Relaxed point defects in BaBi2O4 (C2/m)

Each is one defect in a periodic cell, named by the atoms that it adds and removes. Nearby atoms may have rearranged, and its site needn't be the most stable one. Unless it was free, the lattice is the bulk crystal's, which may come from another functional.

O in place of one Bi atom (Ba8Bi15O33, charge +1), loosely relaxed in r2SCAN+rVV10:
56
Lattice="0.4876 -8.8505 -6.0565 -0.4876 -8.8505 6.0565 -9.3063 -2.2126 -6.5615" pbc="T T T"
O -4.149 -11.073 -7.795
Ba -4.168 -8.513 -7.829
Bi -7.412 -6.576 -7.523
O -5.436 -6.217 -7.209
O -8.01 -4.371 -7.019
O -7.222 -11.498 -6.782
O -7.048 -12.971 -6.705
O -6.787 -8.549 -6.544
O -7.633 -15.435 -5.635
O -1.406 -11.086 -5.593
O -3.536 -13.31 -5.465
O -7.775 -11.141 -5.47
O -8.249 -6.561 -5.493
O -7.831 -2.131 -5.487
O -3.684 -8.907 -5.162
Ba -4.931 -11.207 -5.142
Bi -8.157 -8.749 -5.013
Bi -8.09 -17.588 -4.889
Ba -4.833 -15.512 -4.86
Bi -1.659 -8.791 -4.917
Bi -8.021 -13.479 -4.785
Bi -8.266 -4.303 -4.843
Ba -4.988 -6.641 -4.732
O -6.412 -4.536 -4.007
O -6.329 -17.575 -3.873
O -6.255 -13.31 -3.792
O -6.788 -8.446 -3.451
O -3.056 -15.454 -2.755
O -2.817 -11.099 -2.771
O -2.716 -6.826 -2.847
O -3.319 -2.132 -2.467
Ba -4.243 -4.73 -2.03
Ba -4.315 -9.02 -1.941
Bi -7.644 -6.956 -1.863
Ba -4.35 -13.159 -1.836
Bi -1.315 -15.532 -1.675
Bi -1.121 -11.128 -1.594
Bi -7.878 -11.038 -1.566
Bi -1.09 -6.765 -1.59
Bi -1.294 -2.174 -1.523
O -5.673 -6.776 -1.418
O -5.87 -11.088 -1.252
O -1.509 -8.924 -1.051
O -1.503 -4.453 -1.083
O -1.664 -17.72 -1.007
O -1.547 -13.335 -1.05
O -7.986 -8.852 -0.895
O -2.128 -15.517 0.312
O -1.828 -11.13 0.442
O -1.949 -6.696 0.359
O -4.024 -8.964 0.701
O -4.028 -13.238 0.96
Bi -2.026 -4.47 1.036
Bi -2.002 -13.362 1.074
Bi -2.023 -8.922 1.051
Ba -5.553 -11.051 1.424

O in place of one Bi atom (Ba8Bi15O33, charge +3, atomic moments summing to 1.7 μB), loosely relaxed in r2SCAN+rVV10:
56
Lattice="0.4876 -8.8505 -6.0565 -0.4876 -8.8505 6.0565 -9.3063 -2.2126 -6.5615" pbc="T T T"
Ba -4.119 -8.771 -7.881
Bi -7.277 -15.74 -7.79
Bi -7.4 -6.506 -7.631
O -5.652 -11.258 -7.373
O -6.931 -11.618 -7.272
O -7.435 -8.82 -7.237
O -5.412 -6.563 -7.217
O -7.468 -4.398 -6.857
O -7.046 -12.968 -6.804
O -7.693 -15.335 -5.686
O -1.359 -11.029 -5.678
O -8.119 -6.731 -5.529
O -7.695 -2.142 -5.481
Bi -8.203 -8.905 -5.373
O -3.501 -13.239 -5.335
O -3.644 -8.889 -5.2
O -8.763 -10.972 -5.019
Bi -1.6 -8.814 -5.007
Bi -8.01 -17.717 -4.876
Ba -4.906 -15.411 -4.803
Bi -8.17 -13.353 -4.839
Bi -8.075 -4.254 -4.818
Ba -4.993 -6.637 -4.655
Ba -4.881 -11.127 -4.581
O -6.167 -17.627 -4.038
O -6.818 -8.924 -3.869
O -6.264 -4.408 -3.905
O -6.458 -13.199 -3.743
O -3.13 -15.491 -2.683
O -2.867 -11.103 -2.737
O -2.834 -6.653 -2.718
O -3.261 -2.19 -2.517
Ba -4.187 -8.862 -1.861
Ba -4.333 -4.553 -1.914
Bi -1.315 -15.54 -1.752
Ba -4.404 -13.31 -1.754
Bi -1.115 -11.128 -1.661
Bi -1.015 -6.593 -1.737
Bi -1.38 -2.161 -1.71
Bi -7.767 -11.07 -1.625
O -5.755 -6.793 -1.463
O -5.739 -10.991 -1.407
O -1.666 -17.702 -1.1
O -1.524 -13.269 -1.074
O -1.445 -8.766 -1.118
O -1.56 -4.486 -1.034
O -8.007 -8.858 -0.93
O -1.935 -15.504 0.313
O -1.666 -11.021 0.436
O -1.011 -6.64 0.64
O -3.809 -8.693 0.761
O -3.973 -13.297 0.856
Bi -1.953 -13.408 1.049
Bi -1.726 -8.869 0.968
Bi -1.964 -4.248 1.081
Ba -5.311 -11.03 1.285

O in place of one Bi atom (Ba8Bi15O33, charge -1), loosely relaxed in r2SCAN+rVV10:
56
Lattice="0.4876 -8.8505 -6.0565 -0.4876 -8.8505 6.0565 -9.3063 -2.2126 -6.5615" pbc="T T T"
Ba -4.281 -8.832 -7.824
O -5.443 -11.285 -7.493
Bi -7.355 -6.619 -7.476
O -6.837 -11.639 -7.417
O -5.331 -6.426 -7.241
O -6.907 -13.023 -6.854
O -7.563 -4.367 -6.946
O -6.832 -8.633 -6.539
O -7.626 -15.388 -5.698
O -1.384 -11.064 -5.71
O -8.202 -6.501 -5.484
O -7.763 -2.079 -5.498
O -3.545 -13.216 -5.406
O -3.638 -8.931 -5.197
Bi -8.064 -17.544 -4.971
Bi -1.602 -8.863 -4.993
Bi -7.958 -13.22 -4.891
Bi -8.1 -8.924 -4.916
Bi -8.157 -4.306 -4.872
Ba -4.834 -15.483 -4.848
Ba -5.019 -11.157 -4.823
Ba -4.931 -6.656 -4.726
O -7.681 -11.03 -4.539
O -6.288 -17.576 -3.956
O -6.321 -4.525 -3.988
O -6.259 -13.415 -3.771
O -6.704 -8.373 -3.45
O -2.792 -6.713 -2.859
O -2.846 -11.094 -2.795
O -3.12 -15.561 -2.716
O -3.168 -2.133 -2.63
Ba -4.311 -8.929 -1.968
Ba -4.346 -4.5 -1.974
Bi -7.628 -6.846 -1.856
Ba -4.391 -13.25 -1.843
Bi -1.338 -15.563 -1.713
Bi -1.328 -2.156 -1.721
Bi -1.137 -11.121 -1.644
Bi -7.845 -11.046 -1.623
Bi -1.149 -6.678 -1.636
O -5.805 -11.04 -1.377
O -5.635 -6.711 -1.415
O -1.657 -17.714 -1.07
O -1.574 -13.324 -1.104
O -1.498 -8.895 -1.1
O -1.551 -4.432 -1.144
O -7.97 -8.808 -0.975
O -2.015 -15.52 0.322
O -1.997 -6.662 0.324
O -1.854 -11.105 0.378
O -4.035 -8.938 0.631
O -4.023 -13.246 0.849
Bi -2 -13.338 1.025
Bi -2.045 -8.892 1
Bi -2.008 -4.392 0.982
Ba -5.508 -11.049 1.332

O in place of one Bi atom (Ba8Bi15O33, charge -3), loosely relaxed in r2SCAN+rVV10:
56
Lattice="0.4876 -8.8505 -6.0565 -0.4876 -8.8505 6.0565 -9.3063 -2.2126 -6.5615" pbc="T T T"
Ba -3.733 -8.917 -8.014
Bi -7.282 -15.406 -7.628
Bi -7.344 -11.067 -7.65
Bi -7.342 -6.661 -7.62
O -5.336 -11.059 -7.462
O -5.314 -6.696 -7.34
O -7.514 -8.871 -6.96
O -7.499 -13.251 -6.938
O -7.346 -4.447 -6.9
O -7.812 -15.44 -5.516
O -7.751 -11.068 -5.509
O -7.777 -6.684 -5.491
O -7.884 -2.205 -5.474
O -3.373 -13.281 -5.353
O -3.361 -8.87 -5.4
Bi -1.305 -8.913 -5.105
O -1.021 -11.078 -4.982
Bi -8.164 -17.634 -4.95
Bi -8.093 -13.239 -4.872
Ba -4.69 -11.064 -4.869
Bi -8.058 -8.886 -4.884
Bi -8.112 -4.497 -4.888
Ba -4.781 -6.683 -4.755
Ba -4.818 -15.436 -4.711
O -6.219 -8.869 -3.96
O -6.409 -17.639 -3.88
O -6.261 -13.254 -3.933
O -6.327 -4.506 -3.796
O -3.064 -2.184 -3.086
O -2.991 -15.488 -2.683
O -2.993 -6.658 -2.674
O -3.185 -11.062 -2.594
Ba -4.157 -4.337 -1.947
Ba -4.488 -13.261 -1.816
Bi -1.305 -11.054 -1.77
Ba -4.474 -8.865 -1.815
Bi -1.196 -15.372 -1.658
Bi -1.196 -6.758 -1.643
O -2.86 -2.175 -1.578
Bi -7.952 -11.11 -1.545
O -5.912 -11.043 -1.274
O -5.772 -6.588 -1.238
O -1.679 -13.173 -1.091
O -1.71 -8.948 -1.067
O -1.239 -4.632 -1.07
O -1.101 -17.498 -1.043
O -7.983 -8.825 -0.932
O -1.837 -15.324 0.383
O -1.69 -11.064 0.376
O -1.762 -6.815 0.43
O -4.075 -13.214 0.776
O -4.093 -8.885 0.794
Bi -1.801 -4.394 0.961
Bi -2.045 -13.182 1.08
Bi -2.062 -8.953 1.114
Ba -5.612 -11.071 1.336

O in place of one Bi atom (Ba8Bi15O33, charge +2, atomic moments summing to 0.9 μB), loosely relaxed in r2SCAN+rVV10:
56
Lattice="0.4876 -8.8505 -6.0565 -0.4876 -8.8505 6.0565 -9.3063 -2.2126 -6.5615" pbc="T T T"
Ba -4.188 -8.759 -7.867
Bi -7.384 -6.518 -7.617
O -6.844 -11.712 -7.477
O -5.603 -11.246 -7.446
O -5.39 -6.477 -7.199
O -7.153 -8.754 -7.051
O -6.903 -12.994 -6.891
O -7.566 -4.379 -6.904
O -7.707 -15.338 -5.712
O -1.352 -11.054 -5.673
O -8.188 -6.676 -5.557
O -7.731 -2.113 -5.491
O -3.534 -13.215 -5.331
Bi -8.126 -8.872 -5.264
O -3.698 -8.938 -5.199
Bi -1.653 -8.833 -5.003
Bi -8.033 -17.618 -4.923
Ba -4.919 -15.448 -4.867
Bi -8.09 -13.303 -4.93
O -8.017 -10.916 -4.856
Bi -8.103 -4.241 -4.845
Ba -4.958 -6.617 -4.669
Ba -5.021 -11.154 -4.615
O -6.23 -17.597 -3.998
O -6.274 -4.416 -3.962
O -6.431 -13.337 -3.758
O -6.935 -8.461 -3.596
O -2.867 -11.094 -2.773
O -3.129 -15.533 -2.727
O -2.776 -6.697 -2.682
O -3.243 -2.171 -2.551
Ba -4.212 -8.886 -1.872
Bi -7.718 -6.937 -1.893
Ba -4.297 -4.552 -1.928
Ba -4.391 -13.303 -1.788
Bi -1.34 -15.559 -1.743
Bi -1.376 -2.168 -1.698
Bi -1.168 -11.126 -1.619
Bi -7.824 -11.05 -1.632
Bi -1.001 -6.673 -1.626
O -5.782 -11.026 -1.474
O -5.725 -6.756 -1.516
O -1.685 -17.737 -1.088
O -1.558 -13.312 -1.1
O -1.479 -8.797 -0.989
O -1.589 -4.548 -1
O -7.955 -8.842 -0.933
O -2.049 -15.531 0.292
O -1.922 -11.103 0.395
O -3.903 -8.736 0.697
O -0.914 -6.681 0.743
O -4.006 -13.292 0.871
Bi -1.983 -13.393 1.031
Bi -1.918 -8.979 1.115
Bi -1.988 -4.258 1.102
Ba -5.367 -11.01 1.242

O in place of one Bi atom (Ba8Bi15O33, charge +4, atomic moments summing to 0.9 μB), loosely relaxed in r2SCAN+rVV10:
56
Lattice="0.4876 -8.8505 -6.0565 -0.4876 -8.8505 6.0565 -9.3063 -2.2126 -6.5615" pbc="T T T"
Bi -7.263 -15.757 -7.772
Ba -4.137 -8.79 -7.829
Bi -7.413 -6.471 -7.606
O -5.74 -11.262 -7.332
O -7.014 -11.625 -7.211
O -7.527 -8.844 -7.238
O -5.438 -6.593 -7.186
O -7.117 -12.987 -6.768
O -7.432 -4.397 -6.83
O -7.654 -15.382 -5.653
O -1.386 -11.013 -5.673
O -8.154 -6.734 -5.498
O -7.633 -2.137 -5.481
Bi -8.257 -8.872 -5.37
O -3.525 -13.215 -5.33
O -3.669 -8.887 -5.113
Bi -1.62 -8.825 -4.966
O -9.011 -10.948 -4.895
Bi -7.952 -17.734 -4.847
Ba -4.839 -15.433 -4.803
Bi -8.177 -13.461 -4.795
Bi -8.051 -4.202 -4.798
Ba -4.917 -11.144 -4.56
Ba -4.999 -6.608 -4.639
O -6.085 -17.643 -4.055
O -6.245 -4.372 -3.887
O -6.926 -9.038 -3.843
O -6.456 -13.252 -3.725
O -2.839 -11.143 -2.757
O -2.831 -6.591 -2.762
O -3.157 -15.496 -2.648
O -3.28 -2.186 -2.509
Ba -4.137 -8.86 -1.911
Ba -4.374 -4.521 -1.897
Ba -4.435 -13.326 -1.756
Bi -0.998 -6.466 -1.838
Bi -1.336 -15.571 -1.743
Bi -1.064 -11.218 -1.737
Bi -1.401 -2.133 -1.713
Bi -7.746 -11.045 -1.635
O -5.713 -10.953 -1.456
O -5.735 -6.834 -1.478
O -1.318 -8.74 -1.347
O -1.717 -17.692 -1.071
O -1.523 -13.267 -1.046
O -1.569 -4.446 -1.033
O -8.017 -8.869 -0.919
O -1.934 -15.508 0.338
O -1.518 -10.927 0.406
O -1.08 -6.669 0.554
Bi -1.579 -8.826 0.693
O -3.972 -13.299 0.842
O -3.582 -8.68 0.817
Bi -1.966 -13.462 1.065
Bi -1.996 -4.207 1.082
Ba -5.253 -11.023 1.264

O in place of one Bi atom (Ba8Bi15O33, charge -2, atomic moments summing to 0.8 μB), loosely relaxed in r2SCAN+rVV10:
56
Lattice="0.4876 -8.8505 -6.0565 -0.4876 -8.8505 6.0565 -9.3063 -2.2126 -6.5615" pbc="T T T"
Ba -3.801 -8.798 -7.995
Bi -7.3 -15.424 -7.615
Bi -7.284 -11.069 -7.647
Bi -7.34 -6.641 -7.616
O -5.255 -11.064 -7.471
O -5.308 -6.675 -7.347
O -7.48 -8.866 -6.966
O -7.483 -13.256 -6.938
O -7.395 -4.446 -6.899
O -7.8 -15.446 -5.5
O -7.693 -11.065 -5.505
O -7.763 -6.675 -5.491
O -7.854 -2.211 -5.457
O -3.417 -13.233 -5.382
O -3.409 -8.911 -5.427
O -0.999 -11.067 -5.143
Bi -1.351 -8.923 -5.12
Bi -8.145 -17.647 -4.928
Bi -8.083 -13.24 -4.869
Bi -8.05 -8.876 -4.892
Bi -8.12 -4.494 -4.874
Ba -4.783 -11.06 -4.809
Ba -4.787 -6.688 -4.758
Ba -4.823 -15.425 -4.711
O -6.371 -17.648 -3.884
O -6.275 -13.268 -3.883
O -6.237 -8.845 -3.916
O -6.313 -4.499 -3.813
O -2.903 -2.206 -2.965
O -3.013 -15.45 -2.697
O -3.016 -6.698 -2.689
O -3.158 -11.056 -2.603
Ba -4.255 -4.477 -1.927
Ba -4.447 -13.25 -1.785
Bi -1.284 -11.053 -1.751
Ba -4.457 -8.875 -1.78
Bi -1.205 -15.424 -1.68
Bi -1.206 -6.704 -1.673
O -2.864 -2.198 -1.618
Bi -7.932 -11.118 -1.524
O -5.899 -11.056 -1.229
O -5.779 -6.603 -1.235
O -1.274 -17.543 -1.092
O -1.604 -13.19 -1.1
O -1.633 -8.926 -1.084
O -1.371 -4.588 -1.119
O -8.009 -8.833 -0.919
O -1.896 -15.347 0.345
O -1.731 -11.061 0.38
O -1.825 -6.776 0.381
O -4.032 -13.193 0.836
O -4.045 -8.908 0.858
Bi -1.842 -4.364 0.935
Bi -1.989 -13.225 1.05
Bi -1.998 -8.895 1.071
Ba -5.577 -11.076 1.354

Ba in place of one O atom (Ba9Bi16O31, charge +2), loosely relaxed in r2SCAN+rVV10:
56
Lattice="0.4876 -8.8505 -6.0565 -0.4876 -8.8505 6.0565 -9.3063 -2.2126 -6.5615" pbc="T T T"
Ba -3.773 -8.855 -7.882
Bi -7.196 -6.666 -7.687
Bi -7.145 -15.395 -7.629
Bi -7.278 -11.143 -7.591
O -5.222 -10.976 -7.481
O -5.173 -6.742 -7.37
O -7.501 -8.866 -7
O -7.058 -4.427 -6.886
O -6.872 -13.253 -6.725
O -1.699 -11.048 -5.925
O -1.783 -6.794 -5.75
O -7.715 -6.65 -5.556
O -7.69 -15.457 -5.499
O -7.704 -11.041 -5.462
O -7.737 -2.184 -5.511
O -3.585 -8.903 -5.17
O -3.614 -13.158 -5.128
Bi -8.107 -17.638 -4.987
Bi -1.551 -8.979 -5.035
Bi -8.097 -4.463 -5.03
O -3.551 -4.411 -5.045
Bi -8.048 -13.255 -4.944
Bi -8.091 -8.828 -4.932
Ba -5.002 -15.419 -4.727
Ba -4.989 -11.048 -4.735
Ba -5.032 -6.669 -4.727
Bi -1.739 -5.154 -4.409
O -6.445 -17.619 -3.794
O -6.383 -8.835 -3.793
O -6.543 -4.501 -3.665
O -6.464 -13.259 -3.635
O -2.666 -15.467 -2.967
O -2.672 -6.597 -3.008
O -2.699 -2.235 -3.023
O -2.781 -11.131 -2.445
Bi -0.778 -11.798 -2.185
Ba -4.243 -8.816 -1.881
Ba -4.431 -13.321 -1.811
Ba -4.389 -4.407 -1.735
Bi -1.107 -2.227 -1.727
Bi -1.104 -15.397 -1.502
Bi -7.548 -11.052 -1.532
Bi -1.12 -6.761 -1.494
O -5.605 -6.707 -1.342
O -1.466 -4.411 -1.284
O -1.463 -17.667 -1.095
O -5.526 -10.981 -1.048
O -7.864 -8.801 -0.936
O -1.567 -13.324 -0.792
O -1.585 -8.697 -0.631
O -2.488 -6.399 0.144
Ba -2.555 -10.997 0.328
Bi -2.044 -4.298 0.95
O -4.011 -8.844 1.085
Bi -2.172 -8.007 1.495
Ba -5.737 -11.061 1.64

Ba in place of one O atom (Ba9Bi16O31, charge +4), loosely relaxed in r2SCAN+rVV10:
56
Lattice="0.4876 -8.8505 -6.0565 -0.4876 -8.8505 6.0565 -9.3063 -2.2126 -6.5615" pbc="T T T"
Ba -3.967 -8.875 -7.898
Bi -7.273 -6.684 -7.698
Bi -7.203 -15.347 -7.63
Bi -7.326 -11.151 -7.629
O -5.277 -11.034 -7.536
O -5.24 -6.749 -7.43
O -7.681 -8.894 -7.059
O -7.056 -4.44 -6.897
O -7.086 -13.264 -6.821
O -1.528 -11.138 -5.771
O -7.671 -6.709 -5.564
O -7.741 -15.463 -5.506
O -7.697 -11.059 -5.5
O -7.84 -2.215 -5.484
Bi -1.435 -8.803 -5.37
O -3.534 -13.346 -5.324
O -3.468 -8.803 -5.283
Bi -8.086 -4.542 -5.038
Bi -8.187 -17.628 -4.925
Bi -8.039 -13.266 -4.901
Bi -8.034 -8.882 -4.912
Ba -4.866 -11.102 -4.845
Ba -4.988 -6.651 -4.809
Ba -4.979 -15.493 -4.672
Ba -5.358 -2.278 -4.402
Bi -1.773 -5.003 -4.095
O -6.437 -17.661 -3.865
O -6.244 -8.887 -3.907
O -6.358 -13.266 -3.747
O -6.525 -4.561 -3.679
O -2.488 -2.863 -2.996
O -2.51 -15.225 -2.87
O -2.711 -6.486 -2.867
O -3.176 -11.156 -2.7
Bi -1.173 -10.917 -2.516
Ba -4.396 -8.813 -2.005
Ba -4.488 -4.494 -1.784
Ba -4.612 -13.25 -1.743
Bi -1.019 -2.396 -1.589
Bi -7.665 -11.02 -1.49
Bi -0.909 -14.686 -1.433
Bi -1.059 -6.947 -1.402
O -1.521 -9.232 -1.232
O -5.694 -6.747 -1.229
O -1.23 -12.578 -1.064
O -5.655 -10.866 -0.96
O -8.226 -8.818 -0.977
O -1.233 -4.639 -0.999
O -1.956 -15.343 0.252
O -2.103 -6.772 0.423
Ba -2.657 -10.911 0.485
O -3.962 -13.255 0.946
Bi -2.017 -4.517 1.025
O -3.844 -8.893 1.668
Bi -2.066 -8.047 2.259
O -2.119 -8.979 4.599

Ba in place of one O atom (Ba9Bi16O31, charge -2), loosely relaxed in r2SCAN+rVV10:
56
Lattice="0.4876 -8.8505 -6.0565 -0.4876 -8.8505 6.0565 -9.3063 -2.2126 -6.5615" pbc="T T T"
Ba -3.602 -8.764 -7.846
Bi -7.27 -6.678 -7.668
Bi -7.205 -10.98 -7.553
Bi -7.278 -15.363 -7.513
O -5.248 -6.626 -7.513
O -5.169 -10.996 -7.36
O -7.344 -8.817 -6.889
O -7.502 -4.436 -6.922
O -7.25 -13.185 -6.845
O -1.132 -11.279 -5.597
O -7.635 -6.651 -5.505
O -7.679 -15.381 -5.377
O -7.611 -10.981 -5.405
O -7.853 -2.216 -5.373
O -3.335 -8.96 -5.232
O -3.51 -13.119 -5.048
Bi -1.265 -8.896 -5.012
Bi -8.072 -17.611 -4.88
Bi -8.062 -13.168 -4.875
Bi -8.126 -4.545 -4.862
Bi -8 -8.789 -4.836
Ba -4.749 -6.641 -4.838
Ba -4.985 -15.39 -4.587
Ba -4.808 -10.958 -4.614
Ba -5.235 -2.265 -4.385
O -6.262 -8.778 -3.75
O -6.385 -17.671 -3.673
O -6.377 -13.186 -3.72
O -6.373 -4.545 -3.739
O -2.703 -15.681 -3.249
O -3.222 -6.833 -2.715
O -2.855 -2.218 -2.659
O -1.361 -13.208 -2.58
O -3.158 -10.905 -2.22
Bi -1.072 -10.734 -2.061
Ba -4.244 -13.265 -1.794
Bi -1.391 -6.767 -1.779
Bi -1.082 -15.219 -1.717
Ba -4.262 -4.477 -1.739
Bi -1.056 -2.352 -1.609
Ba -4.553 -8.797 -1.532
Bi -7.766 -11.084 -1.42
O -1.523 -4.579 -1.225
O -5.771 -6.501 -1.104
O -5.775 -11.184 -0.963
O -1.504 -8.895 -0.783
O -7.642 -8.811 -0.746
O -2.934 -15.293 -0.619
O -2.703 -6.622 0.039
O -3.894 -13.213 0.946
Ba -2.462 -11.257 0.857
O -3.986 -9.068 1.13
Bi -1.962 -4.552 1.137
Bi -1.756 -14.401 1.157
Bi -2.153 -8.101 1.402
O -1.757 -9.003 4.925

Ba in place of one O atom (Ba9Bi16O31, charge +3, atomic moments summing to 0.7 μB), loosely relaxed in r2SCAN+rVV10:
56
Lattice="0.4876 -8.8505 -6.0565 -0.4876 -8.8505 6.0565 -9.3063 -2.2126 -6.5615" pbc="T T T"
Ba -3.98 -8.85 -7.894
Bi -7.281 -6.674 -7.708
Bi -7.208 -15.38 -7.624
Bi -7.319 -11.159 -7.645
O -5.272 -11.04 -7.557
O -5.252 -6.72 -7.42
O -7.653 -8.898 -7.095
O -7.091 -4.434 -6.922
O -7.065 -13.278 -6.829
O -1.587 -11.175 -5.805
O -7.684 -6.701 -5.576
O -7.705 -15.479 -5.494
O -7.687 -11.075 -5.519
O -7.819 -2.219 -5.493
O -3.54 -13.366 -5.319
O -3.515 -8.824 -5.252
Bi -1.476 -8.846 -5.347
Bi -8.099 -4.528 -5.05
Bi -8.174 -17.642 -4.93
Bi -8.016 -13.28 -4.908
Ba -4.874 -11.116 -4.86
Bi -8.05 -8.888 -4.932
Ba -5.004 -6.646 -4.809
Ba -4.938 -15.523 -4.678
Ba -5.316 -2.285 -4.417
Bi -1.776 -5.044 -4.151
O -6.424 -17.68 -3.869
O -6.268 -8.89 -3.897
O -6.335 -13.265 -3.752
O -6.522 -4.545 -3.706
O -2.53 -2.913 -2.999
O -2.726 -6.465 -2.862
O -2.632 -15.218 -2.789
O -3.162 -11.123 -2.765
Bi -1.163 -10.81 -2.517
Ba -4.389 -8.823 -2.035
Ba -4.529 -13.254 -1.776
Ba -4.486 -4.503 -1.775
Bi -1.06 -2.407 -1.61
Bi -7.648 -11.017 -1.507
Bi -0.93 -14.678 -1.412
Bi -1.065 -6.92 -1.376
O -1.614 -9.146 -1.22
O -5.687 -6.759 -1.243
O -1.186 -12.471 -1.115
O -5.639 -10.879 -0.976
O -8.171 -8.828 -0.966
O -1.221 -4.637 -0.965
O -2.003 -15.458 0.285
Ba -2.587 -10.859 0.532
O -2.054 -6.745 0.485
O -3.954 -13.259 0.896
Bi -2.02 -4.504 1.057
O -3.809 -8.872 1.732
Bi -2.003 -8.007 2.376
O -2.185 -9.04 4.609

Ba in place of one O atom (Ba9Bi16O31, charge -1, atomic moments summing to 0.7 μB), loosely relaxed in r2SCAN+rVV10:
56
Lattice="0.4876 -8.8505 -6.0565 -0.4876 -8.8505 6.0565 -9.3063 -2.2126 -6.5615" pbc="T T T"
Ba -3.606 -8.765 -7.843
Bi -7.268 -6.688 -7.666
Bi -7.221 -10.986 -7.562
Bi -7.273 -15.373 -7.516
O -5.245 -6.638 -7.512
O -5.182 -11.007 -7.381
O -7.331 -13.195 -6.876
O -7.36 -8.826 -6.893
O -7.479 -4.445 -6.905
O -1.15 -11.247 -5.548
O -7.634 -6.663 -5.501
O -7.699 -15.387 -5.383
O -7.612 -10.99 -5.415
O -7.854 -2.223 -5.369
O -3.338 -8.968 -5.243
O -3.517 -13.132 -5.061
Bi -1.292 -8.867 -4.969
Bi -8.078 -17.617 -4.887
Bi -8.043 -13.166 -4.872
Bi -8.091 -4.555 -4.852
Bi -8.007 -8.8 -4.84
Ba -4.765 -6.659 -4.841
Ba -4.983 -15.394 -4.589
Ba -4.83 -10.965 -4.643
Ba -5.228 -2.242 -4.373
O -6.268 -8.778 -3.759
O -6.325 -4.548 -3.763
O -6.402 -17.662 -3.689
O -6.362 -13.193 -3.725
O -2.663 -15.694 -3.261
O -3.193 -6.843 -2.725
O -2.804 -2.197 -2.671
O -1.397 -13.162 -2.54
O -3.185 -10.888 -2.289
Bi -1.125 -10.74 -2.159
Ba -4.284 -13.256 -1.786
Bi -1.386 -6.746 -1.753
Bi -1.109 -15.177 -1.717
Ba -4.258 -4.471 -1.75
Bi -1.05 -2.334 -1.551
Ba -4.578 -8.793 -1.538
Bi -7.757 -11.089 -1.413
O -1.516 -4.56 -1.194
O -5.771 -6.487 -1.099
O -5.768 -11.181 -0.944
O -1.484 -8.943 -0.815
O -7.642 -8.815 -0.748
O -2.958 -15.304 -0.63
O -2.673 -6.618 0.035
Ba -2.384 -11.243 0.888
O -3.812 -13.219 0.972
O -3.946 -9.085 1.117
Bi -1.974 -4.543 1.136
Bi -1.829 -14.434 1.172
Bi -2.128 -8.105 1.384
O -1.753 -8.987 5.017

Ba in place of one Bi atom (Ba9Bi15O32, charge -1), loosely relaxed in r2SCAN+rVV10:
56
Lattice="0.4876 -8.8505 -6.0565 -0.4876 -8.8505 6.0565 -9.3063 -2.2126 -6.5615" pbc="T T T"
Ba -7.323 -11.061 -8.069
Ba -3.856 -8.878 -7.901
Bi -7.308 -15.463 -7.58
Bi -7.303 -6.662 -7.571
O -5.03 -11.063 -7.367
O -5.273 -6.672 -7.321
O -7.604 -13.371 -6.922
O -7.577 -8.755 -6.909
O -7.395 -4.403 -6.907
O -1.417 -11.064 -5.67
O -7.731 -15.533 -5.442
O -7.746 -6.587 -5.437
O -7.821 -2.207 -5.439
O -3.542 -13.307 -5.265
O -7.795 -11.065 -5.307
O -3.541 -8.811 -5.265
Bi -1.531 -8.839 -4.991
Bi -8.114 -17.654 -4.901
Bi -8.108 -13.2 -4.866
Bi -8.107 -8.934 -4.86
Bi -8.107 -4.461 -4.9
Ba -4.964 -11.063 -4.833
Ba -4.934 -15.505 -4.708
Ba -4.951 -6.625 -4.697
O -6.313 -13.301 -3.855
O -6.381 -17.767 -3.779
O -6.316 -8.835 -3.842
O -6.378 -4.358 -3.773
O -2.799 -2.214 -2.864
O -2.939 -6.667 -2.758
O -2.937 -15.456 -2.747
O -2.994 -11.065 -2.741
Ba -4.432 -13.269 -1.888
Ba -4.413 -8.856 -1.895
Ba -4.345 -4.395 -1.846
Bi -1.2 -15.479 -1.655
Bi -1.234 -11.083 -1.685
Bi -1.203 -6.632 -1.659
Bi -1.157 -2.21 -1.63
Bi -7.797 -11.059 -1.51
O -5.764 -6.607 -1.276
O -5.778 -11.055 -1.238
O -1.525 -17.701 -1.059
O -1.527 -13.28 -1.069
O -1.456 -8.857 -1.078
O -1.52 -4.423 -1.063
O -7.918 -8.867 -0.862
O -1.953 -11.064 0.329
O -1.856 -15.482 0.389
O -1.914 -6.646 0.36
O -4.026 -8.844 0.732
O -4.042 -13.288 0.753
Bi -2.011 -8.87 1.036
Bi -2.03 -13.251 1.053
Bi -2.021 -4.445 1.061
Ba -5.358 -11.057 1.35
